Relaxed surfaces of Zr5SiSb2 (I4/mcm)

Miller indices refer to the conventional cell with roughly a = 11.1 Å, c = 5.5 Å. A slab's termination, or an adsorbate's site, needn't be the most stable one. Unless it was free, the lattice is the bulk crystal's, which may come from another functional.

A (100) slab (8 Sb, 4 Si and 20 Zr atoms), relaxed in RPBE:
32
Lattice="5.5151 0 0 0 11.1646 0 0 0 25.2188" pbc="T T F"
Zr 0 0.696 7.723
Zr 2.758 10.468 7.723
Sb 0 3.576 7.939
Sb 2.758 7.589 7.939
Zr 2.758 2.242 8.911
Zr 0 8.923 8.911
Zr 1.379 5.582 9.665
Zr 4.136 5.582 9.665
Si 1.379 0 9.97
Si 4.136 0 9.97
Zr 0 2.305 10.739
Zr 2.758 8.86 10.739
Sb 2.758 3.756 11.536
Sb 0 7.409 11.536
Zr 2.758 0.844 12.253
Zr 0 10.321 12.253
Zr 0 4.738 12.965
Zr 2.758 6.426 12.965
Sb 0 1.826 13.682
Sb 2.758 9.338 13.682
Zr 2.758 3.278 14.48
Zr 0 7.887 14.48
Si 1.379 5.582 15.249
Si 4.136 5.582 15.249
Zr 1.379 0 15.553
Zr 4.136 0 15.553
Zr 0 3.34 16.308
Zr 2.758 7.824 16.308
Sb 2.758 2.006 17.28
Sb 0 9.158 17.28
Zr 2.758 4.886 17.496
Zr 0 6.279 17.496

A (100) slab with H added as an adsorbate (1 H, 8 Sb, 4 Si and 20 Zr atoms), relaxed in RPBE with the first 20 atoms held:
33
Lattice="5.5151 0 0 0 11.1646 0 0 0 25.2188" pbc="T T F"
Zr 0 0.696 6.473
Zr 2.758 10.468 6.473
Sb 0 3.576 6.689
Sb 2.758 7.589 6.689
Zr 2.758 2.242 7.661
Zr 0 8.923 7.661
Zr 1.379 5.582 8.415
Zr 4.136 5.582 8.415
Si 1.379 0 8.72
Si 4.136 0 8.72
Zr 0 2.305 9.489
Zr 2.758 8.86 9.489
Sb 2.758 3.756 10.286
Sb 0 7.409 10.286
Zr 2.758 0.844 11.003
Zr 0 10.321 11.003
Zr 0 4.738 11.715
Zr 2.758 6.426 11.715
Sb 0 1.826 12.432
Sb 2.758 9.338 12.432
Zr 2.767 3.27 13.235
Zr 5.511 7.882 13.244
Si 1.394 5.573 13.976
Si 4.115 5.583 14.005
Zr 1.37 0.002 14.314
Zr 4.131 0.009 14.259
Zr 0.014 3.339 15.053
Zr 2.732 7.803 15.108
Sb 2.777 1.991 16.029
Sb 5.447 9.215 16.037
Zr 2.741 4.859 16.245
Zr 0.015 6.339 16.19
H 2.077 6.737 16.839

A (100) slab with H added as an adsorbate (1 H, 8 Sb, 4 Si and 20 Zr atoms), relaxed in RPBE with the first 20 atoms held:
33
Lattice="5.5151 0 0 0 11.1646 0 0 0 25.2188" pbc="T T F"
Zr 0 0.696 6.473
Zr 2.758 10.468 6.473
Sb 0 3.576 6.689
Sb 2.758 7.589 6.689
Zr 2.758 2.242 7.661
Zr 0 8.923 7.661
Zr 1.379 5.582 8.415
Zr 4.136 5.582 8.415
Si 1.379 0 8.72
Si 4.136 0 8.72
Zr 0 2.305 9.489
Zr 2.758 8.86 9.489
Sb 2.758 3.756 10.286
Sb 0 7.409 10.286
Zr 2.758 0.844 11.003
Zr 0 10.321 11.003
Zr 0 4.738 11.715
Zr 2.758 6.426 11.715
Sb 0 1.826 12.432
Sb 2.758 9.338 12.432
Zr 2.758 3.275 13.237
Zr 0 7.886 13.241
Si 1.386 5.581 13.994
Si 4.13 5.581 13.994
Zr 1.377 0.001 14.285
Zr 4.138 0.001 14.285
Zr 0 3.337 15.058
Zr 2.758 7.797 15.106
Sb 2.758 1.984 16.026
Sb 0 9.212 16.039
Zr 2.758 4.854 16.231
Zr 0 6.336 16.203
H 2.758 6.783 16.921

A (100) slab with OH added as an adsorbate (1 H, 1 O, 8 Sb, 4 Si and 20 Zr atoms), relaxed in RPBE with the first 20 atoms held:
34
Lattice="5.5151 0 0 0 11.1646 0 0 0 25.2188" pbc="T T F"
Zr 0 0.696 6.473
Zr 2.758 10.468 6.473
Sb 0 3.576 6.689
Sb 2.758 7.589 6.689
Zr 2.758 2.242 7.661
Zr 0 8.923 7.661
Zr 1.379 5.582 8.415
Zr 4.136 5.582 8.415
Si 1.379 0 8.72
Si 4.136 0 8.72
Zr 0 2.305 9.489
Zr 2.758 8.86 9.489
Sb 2.758 3.756 10.286
Sb 0 7.409 10.286
Zr 2.758 0.844 11.003
Zr 0 10.321 11.003
Zr 0 4.738 11.715
Zr 2.758 6.426 11.715
Sb 0 1.826 12.432
Sb 2.758 9.338 12.432
Zr 2.774 3.287 13.221
Zr 5.507 7.877 13.221
Si 1.394 5.586 14.026
Si 4.133 5.582 14.053
Zr 1.393 0.025 14.34
Zr 4.149 11.143 14.256
Zr 0.034 3.323 15.016
Zr 2.771 7.859 15.016
Sb 2.845 2.028 16.013
Sb 5.496 9.138 16.019
Zr 0.03 6.268 16.337
Zr 2.712 4.895 16.364
O 1.412 5.676 17.949
H 1.747 6.32 18.596

A (100) slab with OH added as an adsorbate (1 H, 1 O, 8 Sb, 4 Si and 20 Zr atoms), relaxed in RPBE with the first 20 atoms held:
34
Lattice="5.5151 0 0 0 11.1646 0 0 0 25.2188" pbc="T T F"
Zr 0 0.696 6.473
Zr 2.758 10.468 6.473
Sb 0 3.576 6.689
Sb 2.758 7.589 6.689
Zr 2.758 2.242 7.661
Zr 0 8.923 7.661
Zr 1.379 5.582 8.415
Zr 4.136 5.582 8.415
Si 1.379 0 8.72
Si 4.136 0 8.72
Zr 0 2.305 9.489
Zr 2.758 8.86 9.489
Sb 2.758 3.756 10.286
Sb 0 7.409 10.286
Zr 2.758 0.844 11.003
Zr 0 10.321 11.003
Zr 0 4.738 11.715
Zr 2.758 6.426 11.715
Sb 0 1.826 12.432
Sb 2.758 9.338 12.432
Zr 2.758 3.269 13.206
Zr 0 7.856 13.233
Si 1.403 5.569 14.03
Si 4.112 5.569 14.03
Zr 1.38 0 14.302
Zr 4.135 0 14.302
Zr 0 3.327 15.043
Zr 2.758 7.856 15.011
Sb 2.758 2.047 15.991
Sb 0 9.145 16.029
Zr 0 6.272 16.261
Zr 2.758 4.937 16.436
O 2.758 5.696 18.272
H 2.758 6.271 19.047
